Relaxed structures from a DFT study of these cases:
- a Ga dangling bond (backed by three N) with Si in place of the Ga near the interface of SiO2 on the polar faces of Al0.25Ga0.75N
- a Ga dangling bond (backed by three N) near the interface of SiO2 on the polar faces of Al0.25Ga0.75N

They can include metastable forms and reference structures, such as a clean host or a free molecule. Learned potentials proposed many of the starting structures, and made any amorphous part.

A periodic cell (Al20Ga58H5N75O73Si34, charge +1, net moment 1 μB), relaxed in HSE06:
265
Lattice="11.4786 0 0 -0.4415 11.4701 0 0.8757 -0.6175 24.9292" pbc="T T T"
N 8.505 7.178 0.494
N 2.312 8.837 0.463
N 4.634 11.066 0.605
N 9.414 4.157 0.705
N 3.304 5.716 0.742
N 0.172 6.446 0.728
N 5.431 7.934 0.707
N 6.248 4.893 0.762
N 1.896 0.414 0.884
N 10.382 1.134 0.949
N 7.235 1.905 0.888
N 1.045 3.394 0.871
N 10.768 9.565 0.861
N 7.795 10.321 0.864
N 4.146 2.694 0.971
Ga 10.304 7.714 1.238
Ga 4.104 9.303 1.224
Ga 3.758 0.847 1.324
Ga 8.039 5.409 1.255
Ga 1.932 7.036 1.277
Ga 7.231 8.511 1.311
Al 1.067 10.065 1.289
Ga 6.804 0.084 1.359
Ga 9.024 2.394 1.419
Ga 2.799 3.973 1.438
Ga 11.165 4.699 1.351
Al 5.03 6.174 1.387
Al 9.498 10.855 1.446
Al 0.604 1.653 1.467
Ga 5.921 3.172 1.512
N 10.287 7.726 3.224
N 4.12 9.233 3.234
N 1.117 9.988 3.214
N 6.788 0.092 3.317
N 3.741 0.858 3.302
N 0.641 1.646 3.335
N 11.183 4.696 3.301
N 8.049 5.455 3.253
N 5.02 6.224 3.292
N 1.985 7.02 3.271
N 7.174 8.488 3.267
N 9.459 10.798 3.324
N 8.989 2.41 3.367
N 5.924 3.21 3.428
N 2.822 4.002 3.378
Ga 1.965 0.331 3.881
Ga 10.339 1.127 3.931
Ga 4.138 2.657 3.946
Ga 1.041 3.439 3.945
Ga 9.404 4.216 3.927
Al 6.335 4.982 3.922
Al 3.275 5.758 3.909
Ga 0.177 6.489 3.875
Ga 8.527 7.228 3.896
Al 5.438 7.996 3.866
Al 2.399 8.766 3.888
Ga 10.798 9.505 3.865
Ga 7.675 10.278 3.917
Ga 4.589 11.024 3.922
Ga 7.225 1.876 3.973
N 1.956 0.347 5.837
N 6.343 4.98 5.827
N 3.249 5.767 5.82
N 5.432 8.036 5.786
N 2.42 8.748 5.824
N 10.794 9.521 5.821
N 10.338 1.119 5.875
N 7.208 1.847 5.916
N 4.133 2.654 5.894
N 1.009 3.448 5.885
N 9.458 4.222 5.883
N 0.201 6.461 5.86
N 8.54 7.255 5.856
N 7.642 10.317 5.883
N 4.614 11.016 5.897
Ga 2.797 3.964 6.422
Al 11.2 4.706 6.444
Al 1.941 6.994 6.415
Ga 9.45 10.787 6.448
Al 6.783 0.093 6.482
Ga 3.717 0.846 6.478
Ga 0.634 1.626 6.469
Ga 9 2.403 6.452
Ga 5.914 3.194 6.482
Ga 8.099 5.474 6.512
Ga 5.031 6.259 6.486
Ga 10.32 7.754 6.457
Ga 7.193 8.517 6.493
Al 4.159 9.263 6.45
Ga 1.073 10.039 6.459
N 11.208 4.674 8.342
N 1.947 6.969 8.334
N 6.78 0.116 8.385
N 3.694 0.901 8.45
N 0.675 1.59 8.433
N 8.997 2.391 8.378
N 2.829 3.926 8.367
N 10.298 7.783 8.412
N 4.197 9.242 8.372
N 1.092 10.103 8.435
N 9.464 10.777 8.392
N 5.876 3.235 8.454
N 8.057 5.452 8.474
N 5.076 6.255 8.501
N 7.152 8.49 8.466
Al 4.128 2.689 8.909
Ga 0.13 6.474 8.933
Ga 2.405 8.77 8.919
Ga 10.33 1.11 8.97
Ga 7.227 1.917 9.008
Ga 1.059 3.404 8.986
Ga 9.437 4.17 9.004
Ga 3.292 5.69 8.963
Ga 7.682 10.291 8.995
Ga 4.582 11.052 9.021
Al 1.981 0.375 9.057
Al 6.342 4.962 9.122
Ga 8.534 7.253 9.099
Al 5.442 8.018 9.143
Ga 10.801 9.549 9.082
N 4.013 2.817 10.787
N 10.345 1.145 10.877
N 9.49 4.106 10.917
N 0.174 6.492 10.862
N 2.394 8.657 10.861
N 7.72 10.308 10.916
N 2.025 0.395 11.015
N 7.258 1.938 10.964
N 1.154 3.363 11.007
N 3.174 5.594 11.014
N 8.556 7.256 11.043
N 4.544 11.049 11.014
N 6.338 4.939 11.089
N 5.35 8.071 11.144
N 10.858 9.593 11.087
Al 1.895 6.928 11.163
Ga 6.816 0.124 11.505
Ga 3.817 1.019 11.544
Al 9.044 2.381 11.545
Si 2.788 3.899 11.483
Ga 11.23 4.699 11.528
Ga 9.46 10.85 11.548
Al 0.594 1.538 11.571
Ga 5.844 3.11 11.574
Ga 8.202 5.418 11.642
Ga 1.212 10.041 11.599
Ga 10.352 7.756 11.742
Ga 7.241 8.556 11.681
Al 3.962 9.347 11.652
Ga 5.016 6.214 11.802
O 5.028 1.983 12.976
O 2.663 9.777 13.093
O 11.728 0.98 13.182
O 9.319 2.141 13.232
O 6.95 -0.022 13.276
O 11.406 5.12 13.269
H 10.566 7.838 13.262
O 8.717 5.24 13.351
O 7.509 8.95 13.446
O 4.959 6.005 13.607
O 9.089 11.054 13.706
Si 10.3 1.094 13.949
Si 7.492 10.443 14.029
Si 10.09 5.224 14.187
O 3.253 7.689 14.534
Si 5.153 2.272 14.605
O 6.346 3.39 14.734
Si 2.99 9.269 14.663
Si 4.091 6.345 14.925
O 4.393 10.009 14.887
O 3.665 2.745 15.024
O 2.926 5.226 15.145
O 10.145 3.988 15.212
O 10.083 6.539 15.16
O 5.512 1.003 15.512
O 10.612 1.449 15.487
O 6.9 10.52 15.543
O 1.124 3.225 15.684
Si 2.648 3.758 15.774
O 7.726 5.579 15.842
O 1.886 9.515 15.809
Si 5.341 10.915 15.835
Si 11.041 2.941 16.017
Si 7.094 4.067 16.027
O 4.973 6.561 16.301
Si 8.923 6.65 16.265
O 8.628 8.247 16.501
O 10.921 9.62 16.627
O 8.104 3.006 16.703
O 5.892 4.269 17.093
Si 0.963 9.364 17.157
O 2.995 3.812 17.324
Si 9.472 9.368 17.333
O 4.857 10.566 17.323
O 10.58 3.045 17.572
Si 5.552 5.756 17.631
O 8.618 10.723 17.603
O 9.428 6.143 17.714
O 1.076 7.908 17.902
Si 9.018 2.952 18.055
O 1.427 10.512 18.22
O 6.887 6.272 18.443
Si 3.117 4.59 18.717
O 4.369 5.621 18.709
O 8.819 1.569 18.835
O 9.873 8.892 18.83
Si 8.461 0.008 18.93
Si 8.389 5.762 18.898
Si 4.918 10.975 18.889
O 8.521 4.148 19.041
O 1.807 5.508 18.952
O 6.894 -0.146 19.141
O 4.497 0.862 19.109
Si 1.365 7.032 19.266
Si 1.683 -0.404 19.749
O 3.38 3.392 19.751
O 4.43 9.69 19.767
O 2.11 1.139 19.959
O 2.59 7.767 20.015
Si 3.588 1.825 20.062
O 11.55 6.863 20.247
Si 9.948 9.824 20.165
O 8.663 10.778 20.241
O 11.189 10.844 20.166
O 8.877 6.479 20.254
Si 3.257 9.066 20.705
O 2.133 10.222 20.793
Si 10.158 7.106 21.03
O 10.02 8.698 21.3
O 4.346 1.89 21.484
O 5.794 -0.247 22.101
O 3.639 8.636 22.229
O 10.072 6.451 22.54
Si 5.248 1.17 22.592
O 5.365 4.207 23.245
O 6.145 8.643 23.191
O 11.482 4.297 23.308
O 1.563 7.317 23.275
O 10.22 1.924 23.404
O 6.44 1.95 23.372
O 8.79 4.108 23.413
O 2.769 4.704 23.369
O 7.399 6.26 23.414
O 1.559 0.874 23.533
Ga 6.033 10.385 23.534
O 8.219 -0.562 23.598
O 4.681 6.619 23.571
O 8.74 8.33 23.586
Si 2.718 8.376 23.558
O 4.136 0.673 23.742
Ga 7.027 3.72 23.733
Ga 1.21 5.574 23.697
Si 8.958 6.743 23.678
O 2.046 9.866 23.69
O 10.35 10.345 23.65
Si 10.221 3.467 23.815
Ga 11.291 0.591 23.892
Si 4.218 5.082 23.867
Si 6.156 7.24 23.859
Si 8.877 9.853 24.022
Si 2.737 -0.052 24.052
H 8.077 1.258 24.793
H 1.949 2.757 24.776
H 11.589 9.048 24.771
H 5.114 2.11 24.886

A periodic cell (Al20Ga58H5N75O73Si34), relaxed in HSE06:
265
Lattice="11.4786 0 0 -0.4415 11.4701 0 0.8757 -0.6175 24.9292" pbc="T T T"
N 8.504 7.18 0.491
N 2.311 8.84 0.454
N 4.633 11.067 0.599
N 9.412 4.159 0.695
N 3.304 5.718 0.731
N 0.171 6.447 0.719
N 5.431 7.935 0.699
N 6.249 4.894 0.752
N 1.894 0.416 0.874
N 10.381 1.135 0.94
N 7.235 1.906 0.879
N 1.044 3.394 0.86
N 10.767 9.568 0.853
N 7.794 10.324 0.857
N 4.145 2.694 0.96
Ga 10.304 7.716 1.239
Ga 4.103 9.303 1.224
Ga 3.756 0.849 1.324
Ga 11.164 4.7 1.347
Ga 8.038 5.41 1.255
Ga 1.931 7.036 1.274
Ga 7.23 8.513 1.313
Al 1.065 10.067 1.288
Ga 6.803 0.086 1.36
Ga 9.023 2.395 1.416
Ga 2.799 3.973 1.432
Al 5.03 6.175 1.382
Al 9.498 10.857 1.445
Al 0.603 1.655 1.463
Ga 5.92 3.173 1.507
N 8.047 5.455 3.245
N 10.285 7.726 3.218
N 4.119 9.232 3.226
N 1.115 9.988 3.206
N 6.786 0.093 3.31
N 3.739 0.858 3.293
N 0.639 1.646 3.326
N 11.181 4.696 3.291
N 5.02 6.224 3.282
N 1.984 7.02 3.259
N 7.172 8.489 3.262
N 9.457 10.799 3.318
N 8.987 2.41 3.358
N 5.923 3.211 3.418
N 2.82 4.002 3.365
Ga 1.963 0.332 3.881
Ga 10.338 1.128 3.933
Ga 4.136 2.659 3.945
Ga 1.04 3.44 3.944
Ga 9.403 4.216 3.929
Al 6.333 4.981 3.923
Al 3.274 5.756 3.906
Ga 0.176 6.487 3.876
Ga 8.525 7.227 3.897
Al 5.435 7.994 3.868
Al 2.397 8.765 3.887
Ga 10.796 9.506 3.866
Ga 7.673 10.278 3.92
Ga 4.586 11.024 3.924
Ga 7.223 1.877 3.973
N 1.952 0.345 5.827
N 6.339 4.98 5.819
N 3.247 5.765 5.806
N 0.199 6.458 5.85
N 5.428 8.033 5.781
N 2.418 8.746 5.814
N 10.79 9.519 5.815
N 10.335 1.118 5.869
N 7.205 1.845 5.909
N 4.13 2.653 5.882
N 1.006 3.448 5.873
N 9.455 4.221 5.875
N 8.537 7.253 5.851
N 7.638 10.315 5.878
N 4.611 11.015 5.889
Ga 2.794 3.965 6.433
Al 1.941 6.988 6.418
Al 6.779 0.092 6.486
Ga 3.712 0.848 6.481
Ga 0.633 1.629 6.474
Ga 8.997 2.403 6.458
Ga 5.908 3.193 6.487
Al 11.199 4.702 6.451
Ga 8.094 5.47 6.517
Ga 5.023 6.254 6.498
Ga 10.318 7.75 6.46
Ga 7.188 8.513 6.497
Al 4.156 9.261 6.453
Ga 1.072 10.038 6.46
Ga 9.447 10.788 6.452
N 11.205 4.672 8.335
N 1.945 6.962 8.322
N 6.773 0.113 8.382
N 3.687 0.897 8.437
N 0.672 1.588 8.421
N 8.993 2.39 8.377
N 5.874 3.233 8.444
N 2.827 3.925 8.356
N 10.293 7.778 8.407
N 4.192 9.24 8.367
N 1.087 10.098 8.427
N 9.457 10.777 8.389
N 8.053 5.447 8.47
N 5.071 6.25 8.494
N 7.148 8.487 8.463
Al 4.118 2.692 8.93
Ga 0.134 6.469 8.935
Ga 2.399 8.757 8.918
Ga 10.332 1.113 8.974
Ga 7.221 1.917 9.016
Ga 1.07 3.404 9.027
Ga 9.44 4.17 9.013
Ga 3.286 5.671 9.019
Ga 7.673 10.29 9
Ga 4.571 11.053 9.029
Al 1.975 0.375 9.054
Al 6.335 4.958 9.127
Ga 8.53 7.246 9.1
Al 5.434 8.011 9.147
Ga 10.795 9.544 9.076
N 4.024 2.798 10.776
N 10.337 1.141 10.877
N 9.479 4.107 10.924
N 0.174 6.49 10.859
N 2.382 8.658 10.856
N 7.71 10.304 10.917
N 2.011 0.386 11.005
N 7.255 1.933 10.966
N 1.131 3.353 10.992
N 3.183 5.604 11.019
N 8.551 7.248 11.04
N 4.531 11.047 11.015
N 6.331 4.937 11.086
N 5.346 8.071 11.136
N 10.847 9.586 11.074
Al 1.903 6.914 11.169
Ga 6.801 0.125 11.51
Ga 3.803 1.038 11.536
Al 9.037 2.379 11.544
Ga 11.248 4.677 11.52
Ga 9.456 10.847 11.533
Al 0.597 1.557 11.57
Ga 5.81 3.102 11.56
Ga 8.185 5.409 11.646
Al 3.956 9.341 11.645
Ga 1.2 10.04 11.572
Ga 10.351 7.743 11.732
Ga 7.229 8.544 11.676
Si 2.789 3.849 11.761
Ga 4.972 6.194 11.795
O 5.068 1.962 12.995
O 2.677 9.742 13.099
O 11.719 0.962 13.174
O 9.312 2.133 13.234
O 6.945 -0.06 13.278
O 11.375 5.145 13.258
H 10.553 7.853 13.252
O 8.684 5.239 13.366
O 7.529 8.926 13.442
O 4.999 6.087 13.619
O 9.088 11.044 13.715
Si 10.298 1.086 13.943
Si 7.502 10.418 14.024
Si 10.069 5.23 14.179
Si 5.176 2.261 14.612
O 3.245 7.689 14.623
Si 2.992 9.271 14.674
O 6.351 3.4 14.756
Si 4.123 6.354 14.942
O 4.387 10.024 14.908
O 3.699 2.698 15.092
O 10.145 3.997 15.213
O 2.987 5.213 15.17
O 10.069 6.543 15.162
O 5.577 1.003 15.529
O 10.618 1.455 15.479
O 6.916 10.484 15.543
O 1.136 3.232 15.666
Si 2.671 3.744 15.765
O 1.873 9.545 15.808
Si 5.366 10.911 15.836
O 7.726 5.576 15.875
Si 11.054 2.947 15.998
Si 7.098 4.061 16.047
O 5.011 6.561 16.323
Si 8.921 6.651 16.275
O 8.621 8.248 16.517
O 10.908 9.632 16.638
O 8.117 3.002 16.717
O 5.908 4.257 17.131
Si 0.957 9.38 17.152
O 2.971 3.804 17.333
Si 9.461 9.373 17.342
O 4.893 10.565 17.333
O 10.602 3.047 17.562
Si 5.566 5.75 17.649
O 8.603 10.724 17.62
O 9.438 6.156 17.727
O 1.072 7.925 17.903
Si 9.046 2.954 18.055
O 1.419 10.525 18.223
O 6.896 6.263 18.477
Si 3.111 4.592 18.711
O 4.369 5.618 18.716
O 8.854 1.574 18.848
O 9.867 8.899 18.84
Si 8.463 0.022 18.945
Si 8.405 5.76 18.909
Si 4.927 10.992 18.891
O 8.554 4.148 19.049
O 1.807 5.52 18.952
O 4.485 0.868 19.099
O 6.894 -0.101 19.168
Si 1.371 7.046 19.261
Si 1.68 -0.397 19.751
O 3.371 3.401 19.759
O 4.439 9.708 19.773
O 2.105 1.146 19.968
O 2.602 7.779 20.004
Si 3.584 1.833 20.058
Si 9.946 9.829 20.172
O 11.186 10.851 20.174
O 8.892 6.477 20.267
O 11.563 6.879 20.255
O 8.659 10.781 20.255
Si 3.263 9.077 20.702
O 2.132 10.226 20.791
Si 10.17 7.112 21.037
O 10.025 8.704 21.308
O 4.353 1.892 21.474
O 5.793 -0.249 22.102
O 3.641 8.64 22.225
O 10.085 6.459 22.548
Si 5.25 1.171 22.586
O 5.366 4.209 23.236
O 6.149 8.645 23.182
O 11.484 4.297 23.299
O 1.566 7.319 23.266
O 10.223 1.927 23.391
O 6.442 1.952 23.363
O 8.791 4.106 23.399
O 2.771 4.71 23.357
O 7.404 6.263 23.408
O 1.558 0.875 23.521
Ga 6.032 10.385 23.536
O 8.218 -0.561 23.59
O 4.686 6.621 23.561
O 8.74 8.334 23.581
Si 2.718 8.379 23.553
O 10.348 10.349 23.639
O 4.133 0.68 23.732
Ga 7.028 3.722 23.729
Ga 1.209 5.577 23.693
Si 8.961 6.748 23.68
O 2.045 9.87 23.677
Si 10.221 3.469 23.807
Ga 11.291 0.593 23.888
Si 4.219 5.085 23.859
Si 6.159 7.243 23.854
Si 2.736 -0.049 24.045
Si 8.877 9.857 24.018
H 8.076 1.257 24.785
H 1.947 2.757 24.766
H 11.587 9.049 24.763
H 5.113 2.109 24.876

A periodic cell (Al20Ga58H5N75O73Si34, charge -1, net moment 1 μB), relaxed in HSE06:
265
Lattice="11.4786 0 0 -0.4415 11.4701 0 0.8757 -0.6175 24.9292" pbc="T T T"
N 2.272 8.842 0.425
N 8.464 7.187 0.486
N 4.59 11.059 0.568
N 9.367 4.16 0.661
N 6.211 4.894 0.722
N 3.267 5.718 0.692
N 0.129 6.448 0.677
N 5.397 7.929 0.667
N 1.843 0.412 0.847
N 7.188 1.904 0.848
N 1 3.393 0.826
N 10.723 9.563 0.822
N 7.746 10.319 0.824
N 10.336 1.14 0.912
N 4.098 2.695 0.934
Ga 7.995 5.41 1.237
Ga 1.889 7.032 1.241
Ga 10.263 7.713 1.218
Ga 4.063 9.295 1.198
Ga 6.757 0.085 1.334
Ga 3.709 0.846 1.291
Ga 11.119 4.7 1.313
Ga 7.184 8.513 1.298
Al 1.019 10.063 1.263
Al 0.558 1.655 1.439
Ga 8.972 2.396 1.387
Ga 2.753 3.975 1.401
Al 4.988 6.172 1.356
Al 9.451 10.856 1.409
Ga 5.874 3.171 1.48
N 7.99 5.447 3.217
N 1.931 7.009 3.221
N 10.231 7.716 3.187
N 7.114 8.483 3.235
N 4.065 9.222 3.189
N 1.06 9.979 3.174
N 6.728 0.089 3.275
N 3.684 0.852 3.254
N 0.585 1.644 3.296
N 8.926 2.407 3.322
N 2.766 3.998 3.329
N 11.124 4.691 3.252
N 4.966 6.215 3.252
N 9.397 10.793 3.277
N 5.867 3.206 3.385
Ga 0.123 6.478 3.848
Al 5.378 7.985 3.848
Ga 10.734 9.5 3.832
Ga 1.91 0.326 3.854
Ga 10.276 1.124 3.894
Ga 4.08 2.651 3.92
Ga 0.987 3.44 3.915
Ga 9.348 4.209 3.902
Al 6.275 4.971 3.906
Al 3.22 5.747 3.884
Ga 8.466 7.218 3.87
Al 2.342 8.753 3.854
Ga 7.611 10.275 3.892
Ga 4.527 11.017 3.896
Ga 7.162 1.872 3.951
N 1.886 0.334 5.791
N 10.259 1.112 5.817
N 4.064 2.641 5.846
N 0.946 3.448 5.837
N 9.392 4.212 5.842
N 6.271 4.963 5.797
N 3.185 5.748 5.78
N 0.137 6.445 5.814
N 8.463 7.236 5.813
N 5.36 8.018 5.752
N 2.354 8.726 5.769
N 10.71 9.505 5.771
N 7.559 10.305 5.837
N 4.538 11.001 5.846
N 7.133 1.834 5.878
Ga 0.556 1.624 6.42
Ga 8.924 2.394 6.431
Ga 2.738 3.946 6.422
Al 11.132 4.691 6.427
Al 1.88 6.972 6.391
Ga 10.244 7.729 6.415
Al 4.088 9.251 6.432
Ga 1 10.015 6.407
Ga 9.364 10.784 6.404
Al 6.696 0.08 6.467
Ga 3.652 0.838 6.471
Ga 5.833 3.177 6.487
Ga 8.025 5.454 6.498
Ga 4.958 6.239 6.484
Ga 7.119 8.502 6.471
N 6.673 0.097 8.345
N 0.574 1.596 8.346
N 8.916 2.385 8.341
N 2.763 3.904 8.348
N 11.129 4.66 8.312
N 1.876 6.938 8.292
N 10.204 7.737 8.349
N 4.113 9.218 8.329
N 9.352 10.777 8.329
N 3.609 0.888 8.403
N 5.796 3.212 8.434
N 7.979 5.425 8.443
N 7.074 8.469 8.425
N 0.989 10.054 8.351
N 4.998 6.226 8.476
Ga 10.249 1.103 8.938
Ga 0.063 6.459 8.91
Ga 2.329 8.741 8.877
Al 1.879 0.363 8.968
Ga 7.145 1.885 8.995
Al 4.049 2.654 8.991
Ga 0.993 3.386 8.968
Ga 9.361 4.152 9.006
Ga 3.216 5.662 8.999
Ga 10.665 9.518 8.973
Ga 7.566 10.287 8.973
Al 6.266 4.935 9.131
Ga 8.445 7.222 9.078
Al 5.36 7.998 9.123
Ga 4.465 11.041 9.095
N 1.738 0.313 10.789
N 10.228 1.142 10.838
N 3.989 2.903 10.807
N 11.572 6.479 10.827
N 2.274 8.67 10.826
N 7.19 1.902 10.917
N 9.421 4.092 10.923
N 7.611 10.294 10.88
N 1.089 3.351 10.962
N 3.089 5.62 11.043
N 8.469 7.222 11.013
N 10.65 9.517 10.952
N 4.47 10.939 11.008
N 6.309 4.941 11.083
N 5.295 8.004 11.082
Al 1.802 6.939 11.209
Ga 0.978 10.029 11.21
Ga 6.654 0.105 11.495
Al 0.521 1.505 11.479
Al 8.942 2.354 11.534
Ga 5.773 3.097 11.549
Si 2.749 3.861 11.491
Ga 11.185 4.672 11.504
Ga 9.344 10.844 11.47
Ga 7.153 8.541 11.636
Ga 8.146 5.402 11.678
Ga 10.242 7.727 11.692
Al 3.919 9.268 11.665
Ga 4.963 6.192 11.799
Ga 3.515 0.813 12.298
O 11.679 1.026 13.114
O 5.441 2.279 13.138
O 9.257 2.158 13.232
O 11.445 5.156 13.23
H 10.508 7.845 13.202
O 3.04 9.181 13.222
O 6.919 -0.069 13.259
O 8.774 5.319 13.383
O 7.521 8.927 13.395
O 4.986 6.193 13.631
O 9.079 11.063 13.656
Si 10.279 1.116 13.901
Si 7.501 10.422 13.978
Si 10.162 5.261 14.193
Si 5.409 2.422 14.722
Si 3.209 9.206 14.835
O 6.492 3.604 15.01
Si 4.323 6.316 15.093
O 4.352 10.307 15.052
O 3.88 2.754 15.159
O 10.291 4.017 15.218
O 3.095 5.234 15.184
O 10.21 6.556 15.209
O 3.65 7.753 15.32
O 10.676 1.471 15.433
O 6.993 10.491 15.523
O 5.85 1.16 15.631
O 1.288 3.21 15.657
Si 2.808 3.763 15.798
O 1.901 9.516 15.777
Si 5.497 11.046 15.893
Si 11.195 2.932 15.966
O 7.967 5.535 16.087
Si 7.329 4.038 16.297
O 5.332 6.234 16.393
Si 9.121 6.665 16.38
O 8.733 8.246 16.581
O 10.964 9.694 16.702
O 8.373 2.921 16.81
Si 1.032 9.409 17.141
O 3.112 3.869 17.366
Si 9.529 9.398 17.41
O 5.141 10.677 17.422
O 6.262 4.123 17.524
O 10.843 3.009 17.562
O 8.631 10.72 17.718
Si 5.808 5.639 17.837
O 9.681 6.237 17.841
O 1.122 7.973 17.944
Si 9.316 2.921 18.132
O 1.527 10.561 18.199
O 7.112 6.257 18.637
Si 3.239 4.647 18.749
O 4.54 5.619 18.828
O 9.94 8.902 18.901
Si 5.519 -0.379 18.97
O 9.131 1.565 18.974
O 1.95 5.596 18.954
Si 8.643 5.765 18.994
Si 8.587 0.055 19.063
O 4.574 0.932 19.144
O 8.858 4.156 19.095
O 7.016 0.07 19.333
Si 1.491 7.107 19.282
Si 1.768 -0.353 19.715
O 3.424 3.451 19.801
O 4.575 9.784 19.819
O 2.154 1.201 19.918
O 2.732 7.863 19.985
Si 3.628 1.881 20.068
Si 10.062 9.832 20.223
O 11.281 10.875 20.155
O 11.735 6.893 20.34
O 9.083 6.466 20.374
O 8.758 10.757 20.355
Si 3.369 9.157 20.708
O 2.239 10.308 20.772
Si 10.346 7.132 21.124
O 10.215 8.725 21.369
O 4.333 1.921 21.516
O 5.77 -0.239 22.099
O 3.667 8.7 22.249
Si 5.228 1.173 22.602
O 10.197 6.493 22.646
O 6.162 8.637 23.148
O 5.348 4.211 23.202
O 1.577 7.31 23.212
O 11.482 4.254 23.274
O 2.748 4.717 23.316
O 10.175 1.921 23.361
O 6.418 1.952 23.38
O 8.769 4.111 23.352
O 7.414 6.268 23.381
O 1.523 0.879 23.487
O 4.681 6.618 23.52
O 8.735 8.342 23.531
Si 2.697 8.393 23.532
Ga 5.998 10.37 23.522
O 8.181 -0.557 23.562
O 1.984 9.867 23.649
O 10.312 10.361 23.629
O 4.101 0.659 23.728
Ga 7.007 3.731 23.709
Ga 1.177 5.575 23.655
Si 8.968 6.763 23.677
Si 10.191 3.464 23.776
Si 4.196 5.088 23.821
Si 6.153 7.236 23.821
Ga 11.256 0.603 23.866
Si 2.69 -0.055 24.021
Si 8.839 9.862 23.989
H 1.901 2.754 24.732
H 11.546 9.043 24.732
H 8.022 1.256 24.754
H 5.074 2.118 24.852
